Relaxed structures: P63/mmc MoS2(0001) on Pnma GdGaO3(110)

6 cells of MoS2(0001) on 1 of GdGaO3(110), with [1-100] along [001]; the film is strained by −1.5% and −3.9% in the plane and +1.8% along its normal. The learned potential PET-MAD placed the film on the substrate, for up to three pairs of terminations. DFT then relaxed up to 6 Å on each side of the interface, with the rest of the substrate held and the rest of the film rigid, and the same atoms of each slab alone.

The interface (18 Ga, 18 Gd, 24 Mo, 54 O and 48 S atoms), relaxed in r2SCAN+rVV10:
162
Lattice="5.2852 0 0 0 9.3806 0 0 0 57.6" pbc="T T F"
O 2.019 0.133 6.635
Gd 2.747 2.219 6.606
O 4.972 2.167 6.718
O 3.376 4.313 7.064
Ga 5.038 3.759 7.771
Ga 2.596 8.356 7.882
O 1.678 2.618 8.425
Gd 0.223 0.817 8.509
O 0.527 5.256 8.544
O 3.527 7.03 8.761
O 1.016 8.112 8.893
O 3.358 0.386 8.98
Gd 2.635 4.947 9.049
O 4.307 2.938 9.352
Ga 5.236 6.724 9.743
Ga 2.699 2.007 9.996
O 1.095 1.026 10.577
Gd 2.546 8.398 10.789
O 2.097 3.65 10.894
O 4.226 5.411 10.947
O 1.555 6.37 11.002
O 4.723 8.11 11.165
Gd 5.212 3.391 11.34
O 3.701 1.383 11.528
Ga 0 0.394 12.11
Ga 2.643 5.084 12.11
O 1.595 8.806 12.771
Gd 0.088 6.82 12.945
O 0.527 2.022 13.092
O 3.69 3.79 13.219
O 1.048 4.75 13.234
O 3.17 6.517 13.36
Gd 2.731 1.72 13.507
O 4.238 9.114 13.681
Ga 0 3.455 14.343
Ga 2.643 8.146 14.343
O 1.048 7.177 15.005
Gd 2.554 5.191 15.178
O 2.115 0.393 15.325
O 4.238 2.161 15.452
O 1.595 3.121 15.467
O 4.758 4.888 15.594
Gd 5.197 0.09 15.741
O 3.69 7.485 15.914
Ga 2.643 1.826 16.576
Ga 0 6.516 16.576
O 1.595 5.548 17.238
Gd 0.088 3.562 17.412
O 0.527 8.145 17.558
O 3.69 0.531 17.685
O 1.048 1.492 17.7
O 3.17 3.259 17.827
Gd 2.731 7.842 17.974
O 4.238 5.855 18.148
Ga 0 0.197 18.809
Ga 2.643 4.887 18.809
O 1.048 3.919 19.471
Gd 2.554 1.933 19.645
O 2.115 6.516 19.792
O 4.238 8.283 19.918
O 1.595 9.243 19.933
O 4.758 1.63 20.06
Gd 5.197 6.213 20.207
O 3.69 4.226 20.381
Ga 5.283 3.268 21.048
Ga 2.64 7.93 21.065
O 1.573 2.298 21.668
Gd 0.069 0.262 21.835
O 0.517 4.898 22.035
O 3.726 6.675 22.164
O 1.061 7.589 22.212
O 3.152 0.008 22.264
Gd 2.72 4.621 22.381
O 4.188 2.599 22.588
Ga 2.601 1.633 23.185
Ga 0.022 6.323 23.421
O 1.011 0.726 23.846
Gd 2.607 8.081 24.146
O 1.997 3.233 24.238
O 4.242 4.96 24.29
O 1.714 5.968 24.421
O 4.763 7.795 24.599
Gd 5.087 2.874 24.655
O 3.66 0.982 24.782
Ga 2.688 4.697 25.312
Ga 0.186 9.325 25.399
O 1.819 8.714 26.13
O 0.315 1.548 26.462
Gd 2.542 1.441 26.641
O 3.28 3.587 26.584
S 1.472 0.156 29.205
S 4.112 1.723 29.2
S 1.467 3.294 29.179
S 4.122 4.862 29.167
S 1.48 6.419 29.163
S 4.117 7.983 29.167
Mo 4.985 0.158 30.771
Mo 2.339 1.731 30.784
Mo 4.985 3.3 30.76
Mo 2.353 4.856 30.752
Mo 4.994 6.418 30.756
Mo 2.353 7.974 30.763
S 1.469 3.304 32.349
S 4.117 4.86 32.343
S 1.476 6.412 32.341
S 4.119 7.973 32.349
S 1.473 0.155 32.356
S 4.117 1.732 32.353
S 5.001 0.135 35.474
S 2.359 1.698 35.474
S 5.001 3.262 35.474
S 2.359 4.825 35.474
S 5.001 6.389 35.474
S 2.359 7.952 35.474
Mo 1.486 0.135 37.055
Mo 4.128 1.698 37.055
Mo 1.486 3.262 37.055
Mo 4.128 4.825 37.055
Mo 1.486 6.388 37.055
Mo 4.128 7.952 37.055
S 5.002 0.136 38.637
S 2.36 1.699 38.637
S 5.002 3.263 38.637
S 2.36 4.826 38.637
S 5.002 6.389 38.637
S 2.36 7.953 38.637
S 1.477 0.137 41.786
S 4.12 1.7 41.786
S 1.477 3.264 41.786
S 4.12 4.827 41.786
S 1.477 6.391 41.786
S 4.12 7.954 41.786
Mo 4.993 0.136 43.366
Mo 2.35 1.699 43.366
Mo 4.993 3.263 43.366
Mo 2.35 4.826 43.366
Mo 4.993 6.389 43.366
Mo 2.35 7.953 43.366
S 1.476 0.136 44.947
S 4.119 1.699 44.947
S 1.476 3.263 44.947
S 4.119 4.826 44.947
S 1.476 6.389 44.947
S 4.119 7.953 44.947
S 4.968 0.136 47.988
S 2.326 1.699 47.988
S 4.968 3.262 47.988
S 2.326 4.826 47.988
S 4.968 6.389 47.988
S 2.326 7.953 47.988
Mo 1.454 0.134 49.57
Mo 4.097 1.697 49.57
Mo 1.454 3.26 49.57
Mo 4.097 4.824 49.57
Mo 1.454 6.387 49.57
Mo 4.097 7.951 49.57
S 4.97 0.135 51.153
S 2.327 1.699 51.153
S 4.97 3.262 51.153
S 2.327 4.826 51.153
S 4.97 6.389 51.153
S 2.327 7.952 51.153

The strained slab of P63/mmc MoS2(0001) alone (24 Mo and 48 S atoms), relaxed in r2SCAN+rVV10:
72
Lattice="5.2852 0 0 0 9.3806 0 0 0 35.84" pbc="T T F"
S 1.521 0.109 6.979
S 4.163 1.673 6.979
S 1.52 3.237 6.979
S 4.164 4.801 6.979
S 1.52 6.363 6.979
S 4.163 7.926 6.979
Mo 5.036 0.108 8.561
Mo 2.393 1.671 8.561
Mo 5.035 3.235 8.561
Mo 2.393 4.798 8.561
Mo 5.035 6.361 8.561
Mo 2.393 7.925 8.561
S 1.521 0.109 10.142
S 4.163 1.673 10.143
S 1.521 3.236 10.142
S 4.164 4.799 10.142
S 1.521 6.363 10.142
S 4.164 7.926 10.142
S 5.004 0.11 13.183
S 2.362 1.673 13.183
S 5.004 3.237 13.183
S 2.362 4.8 13.183
S 5.004 6.364 13.183
S 2.362 7.927 13.183
Mo 1.489 0.11 14.764
Mo 4.131 1.673 14.764
Mo 1.489 3.237 14.764
Mo 4.131 4.8 14.764
Mo 1.489 6.363 14.764
Mo 4.131 7.927 14.764
S 5.005 0.111 16.346
S 2.363 1.674 16.346
S 5.005 3.238 16.346
S 2.363 4.801 16.346
S 5.005 6.364 16.346
S 2.363 7.928 16.346
S 1.48 0.112 19.495
S 4.123 1.675 19.495
S 1.48 3.239 19.495
S 4.123 4.802 19.495
S 1.48 6.365 19.495
S 4.123 7.929 19.495
Mo 4.996 0.111 21.075
Mo 2.353 1.674 21.075
Mo 4.996 3.237 21.075
Mo 2.353 4.801 21.075
Mo 4.996 6.364 21.075
Mo 2.353 7.928 21.075
S 1.479 0.111 22.656
S 4.122 1.674 22.656
S 1.479 3.238 22.656
S 4.122 4.801 22.656
S 1.479 6.364 22.656
S 4.122 7.928 22.656
S 4.971 0.11 25.697
S 2.329 1.674 25.697
S 4.971 3.237 25.697
S 2.329 4.801 25.697
S 4.971 6.364 25.697
S 2.329 7.928 25.697
Mo 1.457 0.108 27.279
Mo 4.1 1.672 27.279
Mo 1.457 3.235 27.279
Mo 4.1 4.799 27.279
Mo 1.457 6.362 27.279
Mo 4.1 7.926 27.279
S 4.973 0.11 28.861
S 2.33 1.674 28.861
S 4.973 3.237 28.861
S 2.33 4.801 28.861
S 4.973 6.364 28.861
S 2.33 7.927 28.861

The interface (18 Ga, 18 Gd, 24 Mo, 54 O and 48 S atoms), relaxed in r2SCAN+rVV10:
162
Lattice="5.2852 0 0 0 9.3806 0 0 0 57.6" pbc="T T F"
O 2.097 7.198 6.587
O 4.514 8.827 6.996
O 4.216 4.754 7.131
Gd 0.09 6.828 7.064
Ga 2.875 8.293 7.787
Ga 0.12 3.78 8.07
O 1.423 2.53 8.263
Gd 0.028 0.68 8.631
O 0.81 5.397 8.8
O 3.115 0.43 9.043
O 3.771 7.034 8.998
O 1.086 8.097 9.008
Gd 2.935 5.002 9.069
O 4.212 2.975 9.356
Ga 2.557 2.049 9.962
Ga 0.093 6.745 10.08
O 0.994 1.092 10.682
O 2.062 3.701 10.884
Gd 2.557 8.487 10.859
O 4.283 5.367 11.095
O 1.614 6.453 11.242
O 4.726 8.142 11.314
Gd 5.18 3.312 11.446
O 3.646 1.384 11.591
Ga 0 0.394 12.235
Ga 2.643 5.084 12.235
O 1.595 8.806 12.897
Gd 0.088 6.82 13.071
O 0.527 2.022 13.218
O 3.69 3.79 13.345
O 1.048 4.75 13.359
O 3.17 6.517 13.486
Gd 2.731 1.72 13.633
O 4.238 9.114 13.807
Ga 0 3.455 14.468
Ga 2.643 8.146 14.468
O 1.048 7.177 15.13
Gd 2.554 5.191 15.304
O 2.115 0.393 15.451
O 4.238 2.161 15.578
O 1.595 3.121 15.592
O 4.758 4.888 15.719
Gd 5.197 0.09 15.866
O 3.69 7.485 16.04
Ga 2.643 1.826 16.702
Ga 0 6.516 16.702
O 1.595 5.548 17.363
Gd 0.088 3.562 17.537
O 0.527 8.145 17.684
O 3.69 0.531 17.811
O 1.048 1.492 17.826
O 3.17 3.259 17.952
Gd 2.731 7.842 18.099
O 4.238 5.855 18.273
Ga 0 0.197 18.935
Ga 2.643 4.887 18.935
O 1.048 3.919 19.596
Gd 2.554 1.933 19.77
O 2.115 6.516 19.917
O 4.238 8.283 20.044
O 1.595 9.243 20.059
O 4.758 1.63 20.185
Gd 5.197 6.213 20.332
O 3.69 4.226 20.506
Ga 0.006 3.254 21.157
Ga 2.643 7.935 21.21
O 1.618 2.279 21.844
Gd 0.106 0.321 21.981
O 0.513 4.858 22.133
O 3.676 6.604 22.21
O 1.022 7.629 22.313
Gd 2.719 4.537 22.543
O 3.199 9.331 22.537
O 4.274 2.543 22.718
Ga 5.197 6.284 23.359
Ga 2.725 1.598 23.455
O 1.099 0.683 24.086
O 2.201 3.205 24.402
O 4.175 4.939 24.428
O 1.502 5.97 24.408
Gd 2.409 7.999 24.395
O 4.577 7.665 24.62
Gd 5.256 2.977 24.783
O 3.879 1.102 25.173
Ga 5.216 9.278 25.381
Ga 2.446 4.759 25.592
O 1.126 8.322 26.327
O 0.833 4.225 26.444
Gd 5.268 6.265 26.478
O 3.141 6.022 26.699
S 4.371 1.403 29.149
S 1.73 2.953 29.153
S 4.362 4.513 29.165
S 1.706 6.094 29.161
S 4.365 7.665 29.157
S 1.732 9.233 29.157
Mo 2.603 1.401 30.748
Mo 5.248 2.96 30.74
Mo 2.589 4.524 30.735
Mo 2.588 7.66 30.733
Mo 5.25 9.224 30.738
Mo 5.231 6.088 30.75
S 4.376 1.4 32.327
S 1.726 2.966 32.329
S 4.36 4.522 32.324
S 1.72 6.093 32.323
S 4.361 7.66 32.319
S 1.726 9.216 32.328
S 2.588 1.404 35.431
S 5.231 2.967 35.431
S 2.588 4.53 35.431
S 5.231 6.094 35.431
S 2.588 7.657 35.431
S 5.231 9.221 35.431
Mo 4.358 1.403 37.012
Mo 1.715 2.967 37.012
Mo 4.358 4.53 37.012
Mo 1.715 6.094 37.012
Mo 4.358 7.657 37.012
Mo 1.715 9.22 37.012
S 2.589 1.404 38.594
S 5.232 2.968 38.594
S 2.589 4.531 38.594
S 5.232 6.095 38.594
S 2.589 7.658 38.594
S 5.232 9.222 38.594
S 4.349 1.405 41.743
S 1.707 2.969 41.743
S 4.349 4.532 41.743
S 1.707 6.096 41.743
S 4.349 7.659 41.743
S 1.707 9.223 41.743
Mo 2.579 1.404 43.324
Mo 5.222 2.968 43.324
Mo 2.579 4.531 43.324
Mo 5.222 6.095 43.324
Mo 2.579 7.658 43.324
Mo 5.222 9.221 43.324
S 4.348 1.404 44.904
S 1.706 2.968 44.904
S 4.348 4.531 44.904
S 1.706 6.095 44.904
S 4.348 7.658 44.904
S 1.706 9.222 44.904
S 2.555 1.404 47.946
S 5.198 2.968 47.946
S 2.555 4.531 47.946
S 5.198 6.094 47.946
S 2.555 7.658 47.946
S 5.198 9.221 47.946
Mo 4.327 1.402 49.527
Mo 1.684 2.966 49.527
Mo 4.327 4.529 49.527
Mo 1.684 6.092 49.527
Mo 4.327 7.656 49.527
Mo 1.684 9.219 49.527
S 2.557 1.404 51.11
S 5.199 2.967 51.11
S 2.557 4.531 51.11
S 5.199 6.094 51.11
S 2.557 7.658 51.11
S 5.199 9.221 51.11
